Relaxed surfaces of WS3Cs (Immm)

Miller indices refer to the conventional cell with roughly a = 10.0 Å, b = 7.2 Å, c = 8.7 Å. A slab's termination, or an adsorbate's site, needn't be the most stable one. Unless it was free, the lattice is the bulk crystal's, which may come from another functional.

A (101) slab (6 Cs, 18 S and 6 W atoms), relaxed in r2SCAN+rVV10:
30
Lattice="7.2817 0 0 3.6409 6.5338 0 0 0 32.8352" pbc="T T F"
Cs 3.641 1.399 8.319
S 5.474 4.57 8.256
S 9.089 4.57 8.256
S 7.282 1.189 8.522
W 3.641 5.466 8.989
W 7.282 1.06 10.82
S 3.641 5.346 11.288
Cs 7.282 5.161 11.49
S 1.827 1.944 11.597
S 5.455 1.944 11.597
S 5.456 5.269 14.719
S 9.108 5.269 14.719
Cs 7.282 2.048 14.844
S 3.641 1.877 15.046
W 7.282 6.155 15.494
W 3.641 1.735 17.341
S 7.282 6.013 17.79
Cs 3.641 5.841 17.992
S 1.815 2.62 18.117
S 5.467 2.62 18.117
S 5.468 5.946 21.238
S 9.096 5.946 21.238
Cs 3.641 2.728 21.345
S 7.282 2.544 21.547
W 7.282 0.295 22.015
W 7.282 2.423 23.846
S 7.282 0.167 24.313
Cs 7.282 6.491 24.516
S 5.448 3.319 24.579
S 9.115 3.319 24.579

A (010) slab (8 Cs, 24 S and 8 W atoms), relaxed in r2SCAN+rVV10:
40
Lattice="8.7477 0 0 0 9.7077 0 0 0 30.9523" pbc="T T F"
S 0 2.699 8.257
S 0 7.009 8.257
S 1.811 0 9.966
S 6.937 0 9.966
W 0 1.41 9.996
W 0 8.297 9.996
Cs 2.182 4.854 10.15
Cs 6.566 4.854 10.15
S 4.374 2.311 11.791
S 4.374 7.396 11.791
S 0 2.533 11.87
S 0 7.175 11.87
Cs 2.069 0 13.606
Cs 6.679 0 13.606
W 4.374 3.452 13.646
W 4.374 6.256 13.646
S 2.552 4.854 13.676
S 6.196 4.854 13.676
S 4.374 2.249 15.452
S 0 2.605 15.5
S 0 7.103 15.5
S 4.374 7.459 15.452
S 1.822 0 17.276
S 6.926 0 17.276
W 0 1.402 17.306
Cs 2.305 4.854 17.346
Cs 6.443 4.854 17.346
W 0 8.306 17.306
S 4.374 2.321 19.082
S 4.374 7.386 19.082
S 0 2.542 19.161
S 0 7.165 19.161
Cs 2.192 0 20.802
Cs 6.556 0 20.802
W 4.374 3.443 20.957
S 2.563 4.854 20.986
S 6.185 4.854 20.986
W 4.374 6.264 20.957
S 4.374 2.155 22.695
S 4.374 7.552 22.695

A (301) slab (8 Cs, 24 S and 8 W atoms), relaxed in r2SCAN+rVV10 with the first 18 atoms held:
40
Lattice="7.2817 0 0 3.6409 13.9905 0 0 0 30.3297" pbc="T T F"
Cs 7.282 7.739 12.925
S 1.825 0.896 13.035
S 5.457 0.896 13.035
S 3.641 7.494 13.015
S 3.641 4.078 14.279
S 5.457 10.676 14.26
S 9.107 10.676 14.26
Cs 7.282 3.834 14.37
W 3.641 6.273 14.964
W 7.282 11.085 15.366
Cs 3.641 13.525 15.96
S 1.816 6.682 16.07
S 5.466 6.682 16.07
S 7.282 13.281 16.05
S 1.825 2.472 17.295
S 5.457 2.472 17.295
S 7.282 9.864 17.314
Cs 3.641 9.62 17.405
S 5.486 13.132 8.234
S 9.078 13.132 8.234
W 3.641 13.517 9.292
Cs 3.641 2.045 9.731
S 7.282 1.728 9.99
S 3.641 12.285 11.248
S 1.807 4.871 11.255
S 5.475 4.871 11.255
Cs 7.282 12.188 11.317
W 7.282 0.491 11.926
W 3.641 5.296 12.328
W 7.282 12.062 18.001
W 7.282 2.877 18.404
Cs 3.641 5.17 19.012
S 7.282 5.074 19.082
S 5.448 12.487 19.075
S 9.116 12.487 19.075
S 7.282 1.64 20.34
Cs 3.641 1.323 20.599
W 7.282 3.841 21.038
S 1.845 4.227 22.096
S 5.437 4.227 22.096
